Relaxed structures: In0.9375Ga0.0625As/GaAs0.1875Sb0.8125 on AlAs0.375Sb0.625(001)

Each layer is strained to the substrate's lattice, and an alloy is one quasirandom cell.

Bulk In0.9375Ga0.0625As, strained in its (001) plane (In0.9375Ga0.0625As), relaxed in r2SCAN+rVV10:
{"group": "P-4m2", "cell": {"a": 8.453, "c": 12.301}, "sites": [["As", "4j", 0, 0.2499, 0.375], ["As", "4j", 0, 0.2512, 0.8726], ["As", "4k", 0.25, 0.5, 0.125], ["As", "4k", 0.2616, 0.5, 0.6176], ["Ga", "1c", 0.5, 0.5, 0.5], ["In", "1a", 0, 0, 0], ["In", "1b", 0.5, 0.5, 0], ["In", "1d", 0, 0, 0.5], ["In", "2g", 0, 0.5, 0.5], ["In", "2g", 0, 0.5, 0.9995], ["In", "8l", 0.2521, 0.2526, 0.7476]]}

A superlattice of the two layers (29 As, 25 Ga, 23 In and 19 Sb atoms), relaxed in r2SCAN:
96
Lattice="8.4527 0 0 0 8.4527 0 0 0 36.6447" pbc="T T T"
In 0.001 0.088 0.717
In 0.034 4.132 0.684
In 4.228 0.015 0.826
In 4.189 4.212 0.788
As 2.085 0.035 2.326
As 6.371 0.024 2.311
As 2.082 4.188 2.332
As 6.366 4.201 2.253
In 2.087 6.34 3.834
In 6.368 6.323 3.809
In 2.109 2.109 3.936
In 6.343 2.128 3.867
As 4.236 6.336 5.346
As 4.256 2.116 5.448
As 8.445 6.336 5.399
As 8.422 2.116 5.459
In 4.253 4.263 6.958
In 8.426 4.251 6.98
In 4.256 8.415 6.953
In 8.423 8.427 6.975
As 2.119 4.23 8.471
As 2.119 8.449 8.47
As 6.334 4.33 8.569
As 6.334 8.347 8.568
In 2.116 2.115 10.012
In 6.338 2.113 10.007
In 2.114 6.337 10.015
Ga 6.338 6.338 10.015
As 4.329 6.335 11.456
As 8.35 6.335 11.455
As 4.231 2.118 11.551
As 8.449 2.117 11.553
In 4.249 8.426 13.046
In 4.265 4.253 13.064
In 8.415 4.255 13.07
In 8.431 8.423 13.052
As 2.118 4.257 14.568
As 2.118 8.421 14.572
As 6.336 8.442 14.62
As 6.336 4.237 14.674
In 2.113 2.117 16.085
In 6.338 2.086 16.179
In 2.131 6.335 16.159
In 6.326 6.367 16.212
As 0.032 2.098 17.693
As 4.192 2.095 17.701
As 0.024 6.357 17.721
As 4.205 6.354 17.78
Ga 0.001 4.223 19.004
Ga 4.226 4.191 19.049
Ga 0.091 0.007 19.067
Ga 4.13 0.034 19.113
As 2.088 0.028 20.541
Sb 6.359 0.026 20.544
Sb 2.092 4.205 20.556
Sb 6.362 4.197 20.59
Ga 2.106 6.441 21.943
Ga 2.027 2.019 22.045
Ga 6.342 6.366 22.064
Ga 6.452 2.079 22.163
Sb 4.187 6.381 23.547
As 0.048 2.066 23.567
Sb 4.202 2.077 23.557
Sb 0.037 6.366 23.551
Ga 0.027 4.126 24.964
Ga 4.211 4.228 25.038
Ga 4.128 0.005 25.15
Ga 0.089 0.079 25.072
As 2.094 0.018 26.553
Sb 6.35 0.015 26.562
Sb 2.101 4.216 26.56
Sb 6.359 4.211 26.557
Ga 2.112 2.016 28.011
Ga 2.1 6.445 27.996
Ga 6.337 2.096 28.127
Ga 6.352 6.358 28.106
Sb 0.037 2.076 29.614
Sb 4.185 2.077 29.615
Sb 0.038 6.384 29.612
Sb 4.189 6.381 29.62
Ga 0.032 4.231 31.093
Ga 4.195 4.213 31.122
Ga 0.088 0.002 31.224
Ga 4.13 0.021 31.247
Sb 6.357 4.207 32.634
As 2.092 0.023 32.683
Sb 6.351 0.013 32.692
Sb 2.096 4.218 32.682
Ga 2.112 6.445 34.099
Ga 2.024 2.024 34.18
Ga 6.332 6.324 34.182
Ga 6.442 2.12 34.254
As 0.025 2.093 35.655
Sb 4.213 2.095 35.661
Sb 0.02 6.354 35.667
Sb 4.198 6.358 35.683
